Relaxed surfaces of Mg2InGa4 (Imm2)

Miller indices refer to the conventional cell with roughly a = 8.8 Å, b = 8.8 Å, c = 7.3 Å. A slab's termination, or an adsorbate's site, needn't be the most stable one. Unless it was free, the lattice is the bulk crystal's, which may come from another functional.

A (101) slab (16 Ga, 4 In and 8 Mg atoms), relaxed in r2SCAN with the first 12 atoms held:
28
Lattice="7.1827 0 0 -1.7463 6.9672 0 0 0 24.351" pbc="T T F"
Mg 1.598 2.066 10.499
Ga 4.462 2.123 10.492
Mg 3.821 4.915 10.499
Ga -0.639 4.001 11.076
Ga 1.4 6.614 11.076
Ga -1.188 6.532 11.612
Ga 3.529 2.851 12.739
In 0.747 2.919 13.189
In 2.787 5.533 13.189
Mg 2.369 0.444 13.876
Ga 6.705 0.373 13.91
Mg 5.582 4.562 13.876
In 0.86 1.735 7.315
In 3.963 5.712 7.315
Ga -0.55 6.034 7.762
Mg 3.611 0.484 8.261
Ga 3.038 3.234 8.325
Mg 5.845 3.347 8.261
Ga 1.118 4.732 9.219
Ga 6.426 0.591 9.613
Ga 4.712 1.928 14.856
Ga 1.07 4.769 15.37
Ga -0.868 6.282 16.135
Mg 0.289 2.071 16.218
Mg 3.498 6.183 16.218
Ga 2.863 3.37 16.69
Ga 3.006 0.809 16.78
Ga 5.382 3.855 16.78

A (101) slab (32 Ga, 8 In and 16 Mg atoms), relaxed in r2SCAN with the first 26 atoms held:
56
Lattice="7.1827 0 0 -3.6902 13.9344 0 0 0 25.4774" pbc="T T F"
Ga 0.125 5.702 10.692
Ga 1.872 12.67 10.692
In 6.304 1.417 11.142
In 2.907 5.77 11.142
In 0.867 8.384 11.142
In -2.53 12.738 11.142
Mg 3.509 0.446 11.829
Mg 1.285 3.295 11.829
Mg -1.928 7.413 11.829
Mg 3.032 10.262 11.829
Ga 4.132 3.224 11.863
Ga -1.304 10.191 11.863
Ga -1.081 4.761 12.739
Ga 0.665 11.728 12.739
Ga 0.809 0.632 13.258
Ga 2.556 7.599 13.258
Ga 2.72 2.123 14.014
Mg 5.585 2.066 14.021
Mg 3.362 4.915 14.021
Mg 0.149 9.033 14.021
Ga 4.467 9.09 14.014
Mg -2.075 11.883 14.021
Ga 0.639 4.001 14.598
Ga -1.4 6.614 14.598
Ga 2.385 10.968 14.598
Ga 0.346 13.581 14.598
Ga 0.346 0.316 7.708
Ga -0.77 4.988 8.301
Ga 1.57 9.355 8.424
Mg 4.918 0.659 8.537
Mg 1.88 4.733 8.451
Ga 4.115 6.243 8.481
Mg -0.509 7.618 8.469
Mg 3.485 11.548 8.488
Ga 0.764 11.817 8.539
Ga -1.262 13.309 8.72
Ga 0.019 2.597 8.765
Ga 3.998 8.747 9.125
Ga 4.524 3.594 9.279
Ga -1.163 10.332 9.309
Ga 2.512 1.972 9.396
Ga 1.193 6.528 15.043
Ga 2.936 13.491 15.09
Ga 4.041 3.195 16.301
Ga -1.858 9.606 16.433
Ga 2.184 1.605 16.689
In 0.935 10.09 16.905
In -0.957 12.493 16.924
In 4.612 5.829 17.041
Ga 2.697 7.864 16.959
In -0.46 3.026 17.064
Mg 4.902 0.57 17.179
Mg 1.812 4.85 17.173
Mg 3.434 11.454 17.2
Mg -0.201 7.399 17.256
Ga 0.357 0.187 17.508

A (011) slab (16 Ga, 4 In and 8 Mg atoms), relaxed in r2SCAN with the first 12 atoms held:
28
Lattice="7.1827 0 0 1.9078 6.9247 0 0 0 24.1701" pbc="T T F"
Ga 6.209 4.729 10.435
Mg 5.42 1.975 10.485
Mg 3.344 4.701 10.485
Ga 3.367 0.044 11.184
Ga 0.937 3.235 11.184
In 0.586 0.446 11.397
Ga 4.893 3.727 12.773
Ga 4.574 1.13 13.158
Ga 2.305 4.109 13.158
Mg 7.314 2.253 13.796
Mg 4.115 6.452 13.796
Ga 8.451 6.438 13.873
Ga 0.847 0.645 7.518
Ga 5.538 1.232 7.518
Ga 2.659 5.012 7.518
Mg 7.524 3.515 8.001
Mg 5.387 6.321 8.001
Ga 4.746 3.615 8.221
In 2.615 1.992 9.241
Ga 8.185 6.235 9.334
In 6.345 4.834 14.904
Ga 2.876 2.191 14.961
Ga 0.852 0.649 16.017
Mg 5.129 0.698 16.151
Mg 2.035 4.76 16.151
Ga 7.207 2.885 16.851
Ga 4.696 6.182 16.851
In 4.509 3.435 17.035

A (010) slab (24 Ga, 6 In and 12 Mg atoms), relaxed in r2SCAN with the first 14 atoms held:
42
Lattice="7.2451 0 0 0 8.705 0 0 0 25.9385" pbc="T T F"
Ga 4.964 1.872 11.589
Ga 2.412 2.005 11.589
Ga 1.442 4.353 11.589
Ga 5.889 4.353 11.589
Ga 2.412 6.7 11.589
Ga 4.964 6.833 11.589
In 1.328 0 13.246
Ga 5.824 0 13.246
Mg 0.025 2.639 13.396
Mg 0.025 6.066 13.396
Mg 3.648 1.713 14.2
Mg 3.648 6.992 14.2
Ga 2.202 4.353 14.35
In 4.95 4.353 14.35
Ga 2.446 0 7.054
Ga 4.914 0 7.123
Ga 6.138 2.102 7.337
Ga 6.138 6.603 7.337
Ga 1.341 2.22 7.363
Ga 1.341 6.485 7.363
In 5.023 4.353 8.403
Ga 2.252 4.353 8.505
Mg 3.697 1.792 9.008
Mg 3.697 6.913 9.008
In 1.349 0 9.805
Ga 5.839 0 9.855
Mg 0.025 2.659 9.882
Mg 0.025 6.046 9.882
Ga 5.033 0 15.863
Ga 2.292 0 15.995
Ga 6.052 2.326 16.045
Ga 1.355 2.446 15.978
Ga 1.355 6.259 15.978
Ga 6.052 6.379 16.045
Ga 2.245 4.353 17.607
In 5.035 4.353 17.795
Mg 3.623 1.698 17.904
Mg 3.623 7.007 17.904
Ga 5.912 0 18.385
Mg 0.151 2.725 18.591
Mg 0.151 5.98 18.591
In 1.356 0 18.858

A (130) slab (32 Ga, 8 In and 16 Mg atoms), relaxed in r2SCAN:
56
Lattice="7.2451 0 0 -3.6226 13.7849 0 0 0 25.0363" pbc="T T F"
Mg -0.015 5.206 7.605
Ga 4.935 0.635 7.933
Ga 2.487 0.763 7.902
In 1.504 7.651 7.913
Mg 3.754 9.43 7.901
In -2.203 11.985 8.264
Ga 1.341 2.878 8.438
Ga 5.966 2.887 8.388
Ga -1.31 7.571 8.402
Ga 2.254 12.027 8.616
Ga 2.456 5.116 8.742
Mg 0.079 10.141 8.774
Ga 4.892 5.217 8.947
Mg 0.079 0.598 9.453
Mg -0.017 13.128 10.111
Ga 2.378 8.894 10.415
Ga 4.892 8.801 10.461
Mg -0.013 3.823 10.79
Ga 2.212 1.865 10.927
In 1.262 6.453 10.949
In 4.946 1.883 10.964
Ga -1.494 6.391 11.165
Ga -1.379 11.006 11.224
Ga 1.363 10.969 11.341
Mg 3.512 4.453 11.41
Ga 2.424 13.201 11.718
Ga -2.295 13.341 11.871
Mg -0.063 8.742 12.319
Mg 3.55 7.622 12.718
Ga 1.328 3.028 13.168
Ga 6.046 3.165 13.312
Mg -0.105 11.914 13.628
Ga 4.984 5.397 13.696
Ga 2.244 5.359 13.822
Ga 2.13 9.972 13.875
Ga 2.212 0.718 14.109
In 4.946 0.701 14.067
In -2.358 9.916 14.078
Mg 3.606 12.541 14.242
Ga -1.248 7.471 14.619
Ga 1.267 7.566 14.581
Mg 3.616 3.237 14.926
Mg 0.077 1.985 15.583
Ga 1.271 11.146 16.092
Mg 3.712 6.22 16.273
Ga -1.166 11.248 16.289
Ga 5.881 4.335 16.443
Ga 2.31 8.79 16.639
Ga -2.281 13.489 16.591
Ga 2.343 13.478 16.64
In 1.425 4.38 16.76
Ga 2.492 1.813 17.127
Ga 4.94 1.947 17.115
Mg 0.124 6.93 17.136
In -2.12 8.716 17.119
Mg 3.608 11.161 17.428
